Relaxed point defects in Sr3FeN3 (P63/m)

Each is one defect in a periodic cell, named by the atoms that it adds and removes. Nearby atoms may have rearranged, and its site needn't be the most stable one. Unless it was free, the lattice is the bulk crystal's, which may come from another functional.

One N vacancy (Fe8N23Sr24, net moment 0.9 μB), relaxed in r2SCAN:
55
Lattice="7.6124 0 -5.2843 7.6124 0 5.2843 0 -13.185 0" pbc="T T T"
Sr 5.948 -11.525 -3.963
N 8.287 -10.516 -3.963
Fe 7.702 -8.822 -3.963
N 8.58 -7.264 -3.963
Sr 6.288 -5.95 -3.963
Sr 6.87 -2.383 -3.963
N 5.521 -11.101 -1.351
Sr 13.085 -8.378 -1.38
N 2.803 -12.403 -1.334
N 10.416 -12.403 -1.308
N 13.134 -11.101 -1.291
Fe 3.789 -10.971 -1.347
Fe 11.401 -10.971 -1.296
Sr 8.303 -10.822 -1.337
N 3.054 -9.397 -1.328
N 10.666 -9.397 -1.315
Sr 5.473 -8.378 -1.262
Sr 8.976 -7.132 -1.34
N 6.593 -5.81 -1.318
N 9.322 -4.529 -1.311
Fe 7.59 -4.386 -1.309
Sr 4.513 -4.207 -1.323
Sr 12.125 -4.207 -1.319
N 6.85 -2.817 -1.313
Sr 9.283 -1.815 -1.321
Sr 5.16 -0.562 -1.308
Sr 12.772 -0.562 -1.334
Sr 2.37 -12.617 1.321
Sr 10.008 -12.637 1.321
Sr 5.871 -11.378 1.321
N 8.283 -10.342 1.321
Sr 3.06 -8.961 1.321
Sr 10.53 -9.016 1.321
Fe 7.525 -8.777 1.321
N 5.789 -8.608 1.321
N 8.532 -7.365 1.321
Sr 6.212 -5.99 1.321
Sr 2.11 -4.772 1.321
Sr 9.722 -4.778 1.321
N 12.168 -3.763 1.321
N 4.535 -3.75 1.321
Sr 6.871 -2.359 1.321
Fe 3.789 -2.179 1.321
Fe 11.41 -2.194 1.321
N 2.056 -2.041 1.321
N 9.672 -2.049 1.321
N 12.427 -0.777 1.321
N 4.781 -0.748 1.321
Sr 8.303 -10.822 3.98
Sr 8.976 -7.132 3.983
N 6.593 -5.81 3.96
N 9.322 -4.529 3.953
Fe 7.59 -4.386 3.951
N 6.85 -2.817 3.955
Sr 9.283 -1.815 3.963
